Relaxed structures from a DFT study of these cases:
- O in place of one Ru atom in the top plane of the Al/Ru-terminated RuAl(110) surface
- O in place of one Ru atom 2.1 Å below the Al/Ru-terminated RuAl(110) surface
- O in place of one Ru atom 4.2 Å below the Al/Ru-terminated RuAl(110) surface

They can include metastable forms, forms that only their symmetry keeps from distorting, and reference structures, such as a clean host or a free molecule. Many lattices were held, and may come from another functional. Learned potentials proposed many of the starting structures, and made any amorphous part.

A slab (36 Al, 1 O and 35 Ru atoms), relaxed in rev-vdW-DF2 with the first 24 atoms held:
72
Lattice="8.9748 0 0 -2.9916 8.4615 0 0 0 24.1" pbc="T T F"
Ru 4.487 0 5.5
Al 1.994 0.705 5.5
Ru -0.499 1.41 5.5
Al 5.983 2.115 5.5
Ru 3.49 2.821 5.5
Al 0.997 3.526 5.5
Ru -1.496 4.231 5.5
Al 4.986 4.936 5.5
Ru 2.493 5.641 5.5
Al 0 6.346 5.5
Ru -2.493 7.051 5.5
Al 3.989 7.756 5.5
Al 0 0 7.615
Ru 6.482 0.705 7.615
Al 3.989 1.41 7.615
Ru 1.496 2.115 7.615
Al -0.997 2.821 7.615
Ru 5.485 3.526 7.615
Al 2.992 4.231 7.615
Ru 0.499 4.936 7.615
Al -1.994 5.641 7.615
Ru 4.487 6.346 7.615
Al 1.994 7.051 7.615
Ru -0.499 7.756 7.615
Ru 4.491 -0.001 9.733
Al 1.996 0.705 9.696
Ru -0.497 1.415 9.729
Al 5.983 2.111 9.714
Ru 3.494 2.825 9.731
Al 0.999 3.53 9.697
Ru 7.475 4.219 9.726
Al 4.986 4.938 9.716
Ru 2.496 5.643 9.724
Al -0.001 6.339 9.693
Ru 6.476 7.052 9.729
Al 3.989 7.76 9.715
Ru 6.486 0.709 11.84
Ru 1.495 2.121 11.797
Ru 5.471 3.516 11.824
Ru 0.497 4.937 11.808
Al 6.978 5.628 11.835
Ru 4.493 6.356 11.827
Ru -0.492 7.743 11.789
Al 8.967 0.017 11.855
Al 3.987 1.418 11.862
Al 7.978 2.811 11.865
Al 2.989 4.24 11.868
Al 2.003 7.047 11.851
Al 2.008 0.676 13.812
Al 5.983 2.125 13.924
Al 0.995 3.536 13.852
Al 4.977 4.916 13.897
Al 0.008 6.329 13.879
Ru -2.484 7.044 13.924
Ru -0.453 1.437 14.041
Ru 3.431 2.82 14.027
Ru -1.482 4.242 13.986
Ru 2.477 5.663 14.011
Al 4 7.779 13.957
Ru 1.496 8.457 13.958
Ru -0.492 7.795 15.942
Ru 5.549 3.584 16.032
Al 6.942 5.706 16.034
Ru 4.384 6.161 16.017
Ru 6.575 0.853 16.056
Al 4.136 1.464 16.061
Ru 1.58 1.662 16.083
Al -0.77 3.038 16.117
Al 2.659 4.184 16.109
Al 2.095 7.225 16.105
Al 5.834 8.247 16.095
O 0.959 3.59 16.633

A slab (36 Al, 1 O and 35 Ru atoms), relaxed in rev-vdW-DF2 with the first 24 atoms held:
72
Lattice="8.9748 0 0 -2.9916 8.4615 0 0 0 24.1" pbc="T T F"
Ru 4.487 0 5.5
Al 1.994 0.705 5.5
Ru -0.499 1.41 5.5
Al 5.983 2.115 5.5
Ru 3.49 2.821 5.5
Al 0.997 3.526 5.5
Ru -1.496 4.231 5.5
Al 4.986 4.936 5.5
Ru 2.493 5.641 5.5
Al 0 6.346 5.5
Ru -2.493 7.051 5.5
Al 3.989 7.756 5.5
Al 0 0 7.615
Ru 6.482 0.705 7.615
Al 3.989 1.41 7.615
Ru 1.496 2.115 7.615
Al -0.997 2.821 7.615
Ru 5.485 3.526 7.615
Al 2.992 4.231 7.615
Ru 0.499 4.936 7.615
Al -1.994 5.641 7.615
Ru 4.487 6.346 7.615
Al 1.994 7.051 7.615
Ru -0.499 7.756 7.615
Al 1.998 0.705 9.708
Ru -0.497 1.408 9.727
Al 5.983 2.112 9.704
Ru 3.491 2.824 9.723
Al 0.995 3.535 9.711
Ru 7.477 4.227 9.718
Al 4.986 4.943 9.707
Ru 2.492 5.644 9.72
Al -0.003 6.337 9.715
Ru -2.495 7.058 9.73
Al 3.989 7.755 9.71
Ru 1.496 8.454 9.725
Ru 6.484 0.704 11.819
Al 3.989 1.408 11.827
Ru 1.487 2.124 11.817
Al 7.974 2.825 11.835
Ru 5.471 3.525 11.799
Al 2.982 4.244 11.838
Al -1.99 5.64 11.832
Ru 4.494 6.351 11.823
Al 1.999 7.042 11.845
Ru -0.492 7.749 11.825
Ru 0.497 4.934 11.858
Al -2.991 8.46 11.874
Al 1.979 0.702 13.868
Al 5.963 2.112 13.903
Ru 3.474 2.822 13.913
Ru 7.458 4.221 13.943
Al 4.977 4.924 13.904
Al 4.012 7.778 13.929
Ru 1.497 8.454 13.931
Ru -0.503 1.454 13.97
Al 0.997 3.538 13.962
Ru 2.501 5.653 13.989
Al 0.008 6.337 13.96
Ru -2.466 7.016 13.97
Ru 6.539 0.759 16.017
Al 4.098 1.493 16.009
Ru 1.558 2.021 15.99
Ru 5.563 3.567 15.974
Al 3.057 4.156 16.014
Ru 4.481 6.316 16.004
Al 2.029 7.134 16.047
Ru -0.471 7.883 15.983
Al 5.957 8.423 16.07
Al -0.837 2.856 16.176
Al -1.877 5.753 16.161
O 7.354 4.217 17.067

A slab (36 Al, 1 O and 35 Ru atoms), relaxed in rev-vdW-DF2 with the first 24 atoms held:
72
Lattice="8.9748 0 0 -2.9916 8.4615 0 0 0 24.1" pbc="T T F"
Ru 4.487 0 5.5
Al 1.994 0.705 5.5
Ru -0.499 1.41 5.5
Al 5.983 2.115 5.5
Ru 3.49 2.821 5.5
Al 0.997 3.526 5.5
Ru -1.496 4.231 5.5
Al 4.986 4.936 5.5
Ru 2.493 5.641 5.5
Al 0 6.346 5.5
Ru -2.493 7.051 5.5
Al 3.989 7.756 5.5
Al 0 0 7.615
Ru 6.482 0.705 7.615
Al 3.989 1.41 7.615
Ru 1.496 2.115 7.615
Al -0.997 2.821 7.615
Ru 5.485 3.526 7.615
Al 2.992 4.231 7.615
Ru 0.499 4.936 7.615
Al -1.994 5.641 7.615
Ru 4.487 6.346 7.615
Al 1.994 7.051 7.615
Ru -0.499 7.756 7.615
Ru 4.485 0.004 9.704
Al 1.989 0.702 9.724
Ru -0.497 1.411 9.722
Al 5.988 2.116 9.72
Ru 3.49 2.822 9.729
Al 1.007 3.512 9.702
Ru -1.493 4.228 9.725
Al 4.989 4.922 9.704
Al -0.005 6.365 9.69
Ru 6.474 7.053 9.724
Al 3.976 7.771 9.692
Ru 2.494 5.634 9.758
Ru 6.491 0.687 11.845
Al 4.003 1.366 11.789
Al 7.966 2.806 11.848
Ru 5.459 3.526 11.849
Ru 0.457 4.937 11.786
Ru 4.515 6.38 11.79
Al 1.983 7.069 11.817
Ru -0.494 7.734 11.842
Al 0.023 0.028 11.85
Ru 1.515 2.142 11.857
Al 2.988 4.259 11.891
Al 6.965 5.636 11.854
Al 1.965 0.643 13.946
Al 6.034 2.115 13.943
Ru 3.55 2.616 13.923
Al 1.034 3.61 13.92
O 2.868 4.614 13.858
Al 4.924 4.948 13.929
Al 4.002 7.759 13.936
Ru -0.475 1.433 13.958
Ru -1.476 4.243 13.957
Al -0.012 6.338 13.951
Ru 6.437 7.03 13.959
Ru 1.507 8.448 13.954
Al 2.948 4.4 15.841
Ru 6.46 0.653 16.015
Ru 1.511 2.214 15.992
Ru 5.401 3.556 16.007
Ru -0.472 7.738 16.033
Al 0.052 0.061 16.08
Al 3.983 1.387 16.149
Al 7.902 2.79 16.079
Ru 0.431 4.9 16.069
Al 6.965 5.638 16.089
Ru 4.536 6.415 16.067
Al 1.984 6.997 16.063

A slab (36 Al, 1 O and 35 Ru atoms), relaxed in rev-vdW-DF2 with the first 24 atoms held:
72
Lattice="8.9748 0 0 -2.9916 8.4615 0 0 0 24.1" pbc="T T F"
Ru 4.487 0 5.5
Al 1.994 0.705 5.5
Ru -0.499 1.41 5.5
Al 5.983 2.115 5.5
Ru 3.49 2.821 5.5
Al 0.997 3.526 5.5
Ru -1.496 4.231 5.5
Al 4.986 4.936 5.5
Ru 2.493 5.641 5.5
Al 0 6.346 5.5
Ru -2.493 7.051 5.5
Al 3.989 7.756 5.5
Al 0 0 7.615
Ru 6.482 0.705 7.615
Al 3.989 1.41 7.615
Ru 1.496 2.115 7.615
Al -0.997 2.821 7.615
Ru 5.485 3.526 7.615
Al 2.992 4.231 7.615
Ru 0.499 4.936 7.615
Al -1.994 5.641 7.615
Ru 4.487 6.346 7.615
Al 1.994 7.051 7.615
Ru -0.499 7.756 7.615
Ru 4.485 0.005 9.711
Al 1.988 0.698 9.723
Ru -0.499 1.41 9.733
Al 5.989 2.123 9.722
Ru 3.493 2.815 9.711
Al 1.004 3.512 9.706
Ru -1.484 4.23 9.739
Al 4.999 4.92 9.704
Ru 2.493 5.641 9.696
Al -0.012 6.362 9.704
Ru 6.469 7.052 9.739
Al 3.982 7.77 9.706
Al 3.989 1.41 11.822
Al 7.975 2.824 11.848
Al 3.021 4.139 11.841
Ru 0.495 4.939 11.791
Al -1.994 5.641 11.845
Ru 4.491 6.343 11.792
Al 1.965 7.143 11.841
Al -2.988 8.458 11.848
Ru 6.485 0.697 11.856
Ru 1.492 2.123 11.856
Ru 5.477 3.537 11.862
Ru -0.49 7.746 11.861
O 2.492 5.641 12.779
Al 1.012 3.533 13.939
Al 3.975 7.75 13.938
Ru 4.472 0.051 13.971
Al 1.963 0.686 13.963
Ru -0.498 1.411 13.958
Al 6.016 2.136 13.963
Ru 3.506 2.77 13.972
Ru -1.463 4.243 13.963
Al 4.988 4.925 13.955
Al -0.001 6.357 13.955
Ru 6.45 7.04 13.963
Al 2.979 4.323 15.931
Al 2.007 6.959 15.931
Ru 6.474 0.645 16.033
Ru 1.504 2.175 16.034
Ru 5.449 3.546 16.049
Ru 0.468 4.9 16.034
Ru 4.518 6.382 16.034
Ru -0.462 7.737 16.049
Al 0.055 0.039 16.079
Al 7.923 2.781 16.079
Al -1.994 5.642 16.08
Al 3.989 1.411 16.151

A slab (36 Al, 1 O and 35 Ru atoms), relaxed in rev-vdW-DF2 with the first 24 atoms held:
72
Lattice="8.9748 0 0 -2.9916 8.4615 0 0 0 24.1" pbc="T T F"
Ru 4.487 0 5.5
Al 1.994 0.705 5.5
Ru -0.499 1.41 5.5
Al 5.983 2.115 5.5
Ru 3.49 2.821 5.5
Al 0.997 3.526 5.5
Ru -1.496 4.231 5.5
Al 4.986 4.936 5.5
Ru 2.493 5.641 5.5
Al 0 6.346 5.5
Ru -2.493 7.051 5.5
Al 3.989 7.756 5.5
Al 0 0 7.615
Ru 6.482 0.705 7.615
Al 3.989 1.41 7.615
Ru 1.496 2.115 7.615
Al -0.997 2.821 7.615
Ru 5.485 3.526 7.615
Al 2.992 4.231 7.615
Ru 0.499 4.936 7.615
Al -1.994 5.641 7.615
Ru 4.487 6.346 7.615
Al 1.994 7.051 7.615
Ru -0.499 7.756 7.615
Ru 4.492 0.002 9.689
Al 1.995 0.705 9.715
Ru 8.472 1.409 9.69
Al 5.957 2.197 9.732
Ru 3.503 2.808 9.749
Al 1.005 3.521 9.716
Ru -1.491 4.217 9.748
Al 4.987 4.936 9.682
Ru 2.489 5.655 9.748
Al -0.007 6.351 9.715
Ru 6.469 7.064 9.748
Al 4.015 7.675 9.732
O 6.48 0.705 10.692
Ru 1.466 2.103 11.848
Ru 0.5 4.936 11.847
Ru -0.465 7.77 11.848
Al 3.98 1.43 11.864
Al 7.966 2.829 11.864
Ru 5.46 3.597 11.865
Al 2.946 4.206 11.861
Al -1.946 5.667 11.861
Ru 4.515 6.276 11.865
Al 2.009 7.043 11.864
Al -2.979 8.443 11.864
Al 5.986 2.114 13.894
Al 3.99 7.759 13.894
Ru 4.494 0.004 13.958
Al 1.996 0.706 13.958
Ru 8.473 1.408 13.958
Ru 3.503 2.815 13.961
Al 1.006 3.527 13.956
Ru 7.48 4.221 13.956
Al 4.988 4.937 14.01
Ru 2.496 5.652 13.956
Al -0.004 6.346 13.956
Ru 6.474 7.058 13.96
Ru 6.484 0.706 15.984
Al 0.013 0.006 16.083
Al 3.981 1.406 16.083
Ru 1.516 2.127 16.06
Al -0.986 2.822 16.074
Ru 5.493 3.507 16.055
Al 3 4.234 16.074
Ru 0.502 4.937 16.053
Al 6.978 5.639 16.074
Ru 4.484 6.366 16.055
Al 1.989 7.052 16.074
Ru -0.514 7.746 16.06

A slab (36 Al, 1 O and 35 Ru atoms), relaxed in rev-vdW-DF2 with the first 24 atoms held:
72
Lattice="8.9748 0 0 -2.9916 8.4615 0 0 0 24.1" pbc="T T F"
Ru 4.487 0 5.5
Al 1.994 0.705 5.5
Ru -0.499 1.41 5.5
Al 5.983 2.115 5.5
Ru 3.49 2.821 5.5
Al 0.997 3.526 5.5
Ru -1.496 4.231 5.5
Al 4.986 4.936 5.5
Ru 2.493 5.641 5.5
Al 0 6.346 5.5
Ru -2.493 7.051 5.5
Al 3.989 7.756 5.5
Al 0 0 7.615
Ru 6.482 0.705 7.615
Al 3.989 1.41 7.615
Ru 1.496 2.115 7.615
Al -0.997 2.821 7.615
Ru 5.485 3.526 7.615
Al 2.992 4.231 7.615
Ru 0.499 4.936 7.615
Al -1.994 5.641 7.615
Ru 4.487 6.346 7.615
Al 1.994 7.051 7.615
Ru -0.499 7.756 7.615
Al 1.966 0.709 9.717
Ru -0.499 1.452 9.714
Al 5.936 2.098 9.656
Ru 3.503 2.799 9.743
Al 1.017 3.538 9.718
Ru -1.485 4.25 9.72
Al 4.979 4.934 9.687
Ru 2.495 5.654 9.737
Al -0.014 6.336 9.714
Ru 6.458 7.055 9.742
Al 3.986 7.748 9.688
Ru 1.46 8.434 9.711
O 6.689 1.701 11.307
Ru 1.485 2.109 11.847
Ru 5.513 3.577 11.81
Al 2.992 4.226 11.85
Ru 0.515 4.942 11.841
Ru 4.515 6.332 11.83
Ru -0.455 7.761 11.831
Al 3.983 1.421 11.851
Al -0.935 2.832 11.908
Al -1.951 5.666 11.86
Al 2.025 7.058 11.856
Al -2.941 8.454 11.865
Ru 4.518 0.011 13.949
Al 2.024 0.691 13.944
Ru 3.52 2.809 13.944
Ru 2.512 5.653 13.947
Al 0.01 6.349 13.947
Al 4.001 7.76 13.915
Ru -0.464 1.396 14.015
Al 5.992 2.128 13.962
Al 1.024 3.538 13.952
Ru -1.487 4.208 13.955
Al 4.999 4.933 13.954
Ru -2.492 7.053 13.961
Ru 6.497 0.696 16.019
Ru 1.509 2.118 16.042
Ru 4.489 6.342 16.039
Al 3.991 1.412 16.078
Al -0.994 2.829 16.103
Ru 5.49 3.532 16.063
Al 2.994 4.222 16.055
Ru 0.507 4.938 16.053
Al -1.983 5.644 16.071
Al 2 7.047 16.066
Ru -0.496 7.746 16.058
Al -2.968 8.438 16.114
